Relaxed point defects in Ta4NC3 (Pm-3m)

Each is one defect in a periodic cell, named by the atoms that it adds and removes. Nearby atoms may have rearranged, and its site needn't be the most stable one. Unless it was free, the lattice is the bulk crystal's, which may come from another functional.

Cu in place of one Ta atom (C27CuN9Ta35), relaxed in r2SCAN:
72
Lattice="0 -4.4455 -8.891 -8.891 0 4.4455 -4.4455 8.891 0" pbc="T T T"
C -4.432 -4.442 -6.672
Ta -4.522 -2.228 -6.653
N -2.305 -2.233 -6.678
C -4.441 -0.038 -6.665
Ta -2.221 -0.016 -6.666
N -6.675 2.229 -6.668
Ta -4.431 2.157 -6.673
C -4.445 4.436 -6.669
Ta -6.628 4.463 -6.674
C -8.892 -2.225 -4.461
Ta -2.224 -2.222 -4.507
C -6.667 -0.001 -4.452
Ta -11.114 2.235 -4.476
C -4.443 2.232 -4.459
Ta -8.88 4.45 -4.455
Ta -4.45 4.486 -4.486
Ta -8.892 -4.402 -4.409
Ta -6.676 -2.228 -4.402
C -4.445 -2.223 -4.444
Ta -8.891 -0.053 -4.416
Ta -4.442 -0.004 -4.439
C -2.219 -0.002 -4.448
C -8.887 2.212 -4.44
Ta -6.663 2.219 -4.438
Ta -2.22 2.217 -4.415
C -11.108 4.447 -4.446
C -6.665 4.442 -4.444
C -4.441 6.665 -4.403
N -6.577 -2.228 -2.232
C -8.887 0.039 -2.231
Ta -6.672 -0.011 -2.23
C -4.45 -0.007 -2.221
Ta -2.226 0.012 -2.234
N -11.108 2.215 -2.225
N -6.658 2.217 -2.219
Ta -4.409 2.204 -2.248
N -2.217 2.231 -2.19
Ta -8.894 2.296 -2.228
Ta -11.135 4.446 -2.229
Ta -6.674 4.435 -2.208
C -4.445 4.444 -2.234
C -8.896 4.482 -2.23
Ta -8.807 6.669 -2.235
N -6.592 6.672 -2.243
Ta -4.414 6.682 -2.135
Cu -8.842 -2.039 -2.032
Ta -11.106 6.663 -0.062
Ta -8.883 -0.029 -0.03
C -6.664 0.003 0.001
Ta -4.447 0.004 0.001
C -2.224 -0.01 -0.006
C -8.895 2.216 -0.042
Ta -6.681 2.24 0.006
C -4.439 2.22 -0.005
C -11.112 4.444 -0.004
C -6.663 4.447 0.001
Ta -4.443 4.433 0
Ta -8.883 4.45 -0.002
C -8.889 6.671 0.002
Ta -6.659 6.654 -0.011
C -4.44 6.669 0.041
Ta -2.2 2.214 0.062
Ta -8.913 2.219 2.146
C -8.891 0.003 2.22
Ta -6.668 -0.02 2.233
N -6.735 2.214 2.231
C -8.882 4.446 2.231
Ta -11.108 4.451 2.217
Ta -6.656 4.455 2.211
N -11.118 6.662 2.187
Ta -8.93 6.679 2.241
C -11.112 4.445 4.444

Cu in place of one C atom (C26CuN9Ta36), relaxed in r2SCAN:
72
Lattice="0 -4.4455 -8.891 -8.891 0 4.4455 -4.4455 8.891 0" pbc="T T T"
C -4.439 -4.441 -6.663
Ta -4.467 -2.222 -6.686
Ta -6.65 0.013 -6.656
C -4.443 0.003 -6.667
Ta -2.236 -0.01 -6.678
N -6.663 2.23 -6.691
Ta -6.662 4.449 -6.667
C -4.443 4.444 -6.671
N -2.224 -2.225 -6.642
Ta -4.414 2.229 -6.646
Ta -6.678 -2.051 -4.486
Ta -4.43 -0.002 -4.452
Ta -6.668 2.211 -4.456
C -8.886 -2.225 -4.444
C -4.442 -2.216 -4.449
Ta -2.198 -2.222 -4.402
Ta -8.888 0.003 -4.442
C -2.221 0.005 -4.446
C -6.66 0.063 -4.434
Ta -11.098 2.055 -4.403
C -8.887 2.23 -4.445
C -4.445 2.223 -4.437
Cu -11.11 4.448 -4.444
C -6.622 4.444 -4.448
Ta -4.449 4.445 -4.444
Ta -8.737 4.46 -4.443
Ta -8.875 -2.227 -2.221
N -6.657 -2.215 -2.232
C -8.892 0 -2.221
Ta -6.659 -0.006 -2.218
C -4.44 0 -2.228
Ta -2.225 -0.015 -2.221
N -11.098 2.222 -2.218
Ta -8.892 2.225 -2.231
N -6.671 2.238 -2.217
Ta -4.446 2.223 -2.222
N -2.214 2.213 -2.225
C -4.443 4.448 -2.215
C -8.888 4.452 -2.222
Ta -6.662 4.464 -2.222
Ta -8.89 6.675 -2.204
N -6.662 6.67 -2.222
Ta -4.435 6.667 -2.239
Ta -11.113 4.456 -2.054
C -6.668 0.002 -0.061
C -8.883 -2.212 -0.009
Ta -8.898 0.022 -0.003
Ta -4.435 0.004 0.004
C -2.262 0.004 0.005
Ta -0.147 -0.013 -0.002
Ta -11.113 2.231 -0.026
C -8.889 2.225 0.002
Ta -6.664 2.219 0.027
C -4.439 2.227 -0.006
Ta -2.212 2.238 0.014
Ta -8.877 4.427 0.004
C -6.663 4.444 0.003
C -2.224 4.387 -0.009
Ta -4.454 4.451 0.008
Ta -11.109 6.671 0.002
C -8.892 6.661 0.01
Ta -6.687 6.67 -0.041
C -4.443 6.666 0.007
C -11.107 4.448 0.064
Ta -6.665 -0.009 2.057
C -8.89 -0.001 2.224
Ta -8.877 2.227 2.235
N -6.673 2.225 2.219
C -8.882 4.449 2.224
Ta -11.111 4.458 2.221
N -11.12 6.665 2.235
Ta -8.909 6.672 2.221

Cu in place of one N atom (C27CuN8Ta36), relaxed in r2SCAN:
72
Lattice="0 -4.4455 -8.891 -8.891 0 4.4455 -4.4455 8.891 0" pbc="T T T"
C -2.223 -0.011 -8.887
Ta -4.436 -2.223 -6.674
N -2.288 -2.226 -6.664
C -4.457 -0.004 -6.668
Ta -2.229 0.01 -6.668
N -6.665 2.22 -6.671
Ta -4.445 2.218 -6.656
Ta -6.677 4.444 -6.682
C -4.451 4.437 -6.665
Ta -6.677 -2.218 -4.593
C -8.899 -2.226 -4.451
C -6.672 0.006 -4.454
Ta -4.443 -0.001 -4.452
Ta -11.113 2.217 -4.455
C -6.67 4.449 -4.452
C -4.445 -2.222 -4.449
Ta -2.223 -2.223 -4.445
Ta -8.897 0.003 -4.444
C -2.221 -0.004 -4.439
C -8.884 2.224 -4.442
Ta -6.654 2.231 -4.447
C -4.445 2.223 -4.445
Ta -2.237 2.214 -4.444
C -11.115 4.442 -4.446
Ta -8.89 4.444 -4.446
Ta -4.448 4.447 -4.439
C -4.446 6.667 -4.442
Ta -9.038 -2.232 -2.227
Cu -6.668 -2.223 -2.223
C -8.895 0.001 -2.224
C -4.44 0.008 -2.226
Ta -2.214 0.002 -2.209
Ta -6.664 0.147 -2.232
N -11.11 2.157 -2.22
Ta -8.891 2.223 -2.223
Ta -4.446 2.228 -2.235
N -2.226 2.226 -2.22
N -6.672 2.288 -2.226
Ta -11.118 4.298 -2.214
C -8.887 4.445 -2.222
Ta -6.662 4.436 -2.223
C -4.434 4.45 -2.223
Ta -8.744 6.677 -2.218
N -6.602 6.671 -2.226
Ta -4.455 6.669 -2.217
Ta -8.892 0.001 0.001
C -6.667 0.004 0.001
Ta -4.447 0.006 0.003
C -2.223 0 0
C -8.898 2.221 -0.004
Ta -6.669 2.229 0.01
C -4.45 2.223 -0.011
Ta -2.228 2.211 0.001
C -11.11 4.44 0.008
Ta -8.885 4.443 -0.001
Ta -4.445 4.445 0
C -6.668 4.457 -0.004
C -8.883 6.672 0.006
Ta -6.663 6.68 -0.001
C -4.441 6.668 0.011
Ta -4.444 8.885 -0.003
Ta -11.105 6.664 0.147
C -8.887 0.007 2.221
Ta -6.668 0 2.223
Ta -8.893 2.237 2.214
N -6.671 2.219 2.157
Ta -11.102 4.446 2.228
C -8.891 4.445 2.223
Ta -6.68 4.445 2.218
Ta -8.889 6.654 2.231
C -8.895 8.884 2.224
N -11.111 6.672 2.288
